Relaxed surfaces of CdMg3O4 (Cmmm)

Miller indices refer to the conventional cell with roughly a = 8.7 Å, b = 6.1 Å, c = 3.1 Å. A slab's termination, or an adsorbate's site, needn't be the most stable one. Unless it was free, the lattice is the bulk crystal's, which may come from another functional.

A (021) slab with H added as an adsorbate (4 Cd, 1 H, 12 Mg and 16 O atoms, net moment 0.1 μB), relaxed in r2SCAN with the first 16 atoms held:
33
Lattice="6.1643 0 0 -0.0038 6.1643 0 0 0 21.1061" pbc="T T F"
O 1.501 1.501 5.883
Cd 3.11 3.112 5.861
O 4.708 4.711 6.031
Mg 0.022 0.022 6.102
O 4.706 1.517 6.125
O 1.514 4.707 6.125
Mg 3.136 0.007 6.152
Mg 0.005 3.136 6.152
O 6.126 6.13 8.145
Cd 1.585 1.586 8.186
Mg 4.64 1.598 8.226
O 6.129 3.187 8.236
Mg 1.595 4.641 8.226
Mg 4.647 4.65 8.22
O 3.184 6.131 8.236
O 3.184 3.186 8.274
O 4.613 4.609 10.319
Cd 0.01 0.018 10.413
Mg 3.175 0.001 10.401
O 4.61 1.656 10.369
Mg 3.144 3.156 10.368
Mg 6.16 3.158 10.401
O 1.639 4.608 10.398
O 1.631 1.615 10.471
Mg 4.569 1.721 12.435
O 3.18 0.147 12.463
Mg 1.671 1.635 12.492
O 0.089 3.026 12.481
O 3.051 3.083 12.513
Mg 1.662 4.575 12.466
O 0.401 0.077 12.966
Cd 4.588 4.615 13.191
H 0.191 0.048 13.916

A (021) slab (4 Cd, 12 Mg and 16 O atoms), relaxed in r2SCAN with the first 16 atoms held:
32
Lattice="6.1643 0 0 -0.0038 6.1643 0 0 0 21.1061" pbc="T T F"
O 1.501 1.501 5.883
Cd 3.11 3.112 5.861
O 4.708 4.711 6.031
Mg 0.022 0.022 6.102
O 4.706 1.517 6.125
O 1.514 4.707 6.125
Mg 3.136 0.007 6.152
Mg 0.005 3.136 6.152
O 6.126 6.13 8.145
Cd 1.585 1.586 8.186
Mg 4.64 1.598 8.226
O 6.129 3.187 8.236
Mg 1.595 4.641 8.226
Mg 4.647 4.65 8.22
O 3.184 6.131 8.236
O 3.184 3.186 8.274
O 4.597 4.6 10.331
Cd 0.035 0.035 10.421
Mg 3.144 0.024 10.381
O 4.597 1.655 10.369
Mg 0.022 3.144 10.38
Mg 3.134 3.136 10.388
O 1.652 4.598 10.369
O 1.655 1.656 10.461
O 3.078 0.104 12.48
Mg 1.598 1.599 12.504
Mg 4.649 1.614 12.454
O 0.102 3.078 12.48
Mg 1.611 4.65 12.454
O 3.072 3.074 12.574
O 0.12 0.119 12.723
Cd 4.671 4.673 12.743

A (021) slab (4 Cd, 12 Mg and 16 O atoms), relaxed in HSE06+D4 with the first 16 atoms held:
32
Lattice="6.1643 0 0 -0.0038 6.1643 0 0 0 21.1061" pbc="T T F"
O 1.501 1.501 5.883
Cd 3.11 3.112 5.861
O 4.708 4.711 6.031
Mg 0.022 0.022 6.102
O 4.706 1.517 6.125
O 1.514 4.707 6.125
Mg 3.136 0.007 6.152
Mg 0.005 3.136 6.152
O 6.126 6.13 8.145
Cd 1.585 1.586 8.186
Mg 4.64 1.598 8.226
O 6.129 3.187 8.236
Mg 1.595 4.641 8.226
Mg 4.647 4.65 8.22
O 3.184 6.131 8.236
O 3.184 3.186 8.274
O 4.597 1.653 10.345
O 1.65 4.598 10.345
O 4.597 4.6 10.312
Cd 0.034 0.034 10.396
Mg 3.143 0.022 10.356
O 1.653 1.654 10.434
Mg 0.02 3.143 10.356
Mg 3.133 3.135 10.364
O 3.078 0.101 12.443
Mg 4.644 1.614 12.408
O 0.099 3.078 12.443
Mg 1.611 4.645 12.408
Mg 1.596 1.597 12.459
O 3.071 3.073 12.537
O 0.116 0.117 12.679
Cd 4.668 4.671 12.695

A (021) slab with H added as an adsorbate (4 Cd, 1 H, 12 Mg and 16 O atoms, net moment 1 μB), relaxed in HSE06+D4 with the first 16 atoms held:
33
Lattice="6.1643 0 0 -0.0038 6.1643 0 0 0 21.1061" pbc="T T F"
O 1.501 1.501 5.883
Cd 3.11 3.112 5.861
O 4.708 4.711 6.031
Mg 0.022 0.022 6.102
O 4.706 1.517 6.125
O 1.514 4.707 6.125
Mg 3.136 0.007 6.152
Mg 0.005 3.136 6.152
O 6.126 6.13 8.145
Cd 1.585 1.586 8.186
Mg 4.64 1.598 8.226
O 6.129 3.187 8.236
Mg 1.595 4.641 8.226
Mg 4.647 4.65 8.22
O 3.184 6.131 8.236
O 3.184 3.186 8.274
O 4.629 1.686 10.313
Mg 6.137 3.141 10.343
Mg 3.14 3.171 10.334
O 4.613 4.611 10.296
Mg 3.195 0.002 10.398
Cd 6.161 0.016 10.423
O 1.67 1.563 10.444
O 1.617 4.582 10.38
O 3.352 0.285 12.424
Mg 4.575 1.852 12.36
O 0.106 2.9 12.418
Mg 1.47 4.365 12.399
Mg 1.726 1.553 12.45
O 3.021 3.124 12.488
O 0.598 6.094 12.926
Cd 4.358 4.726 13.343
H 0.169 6.084 13.791
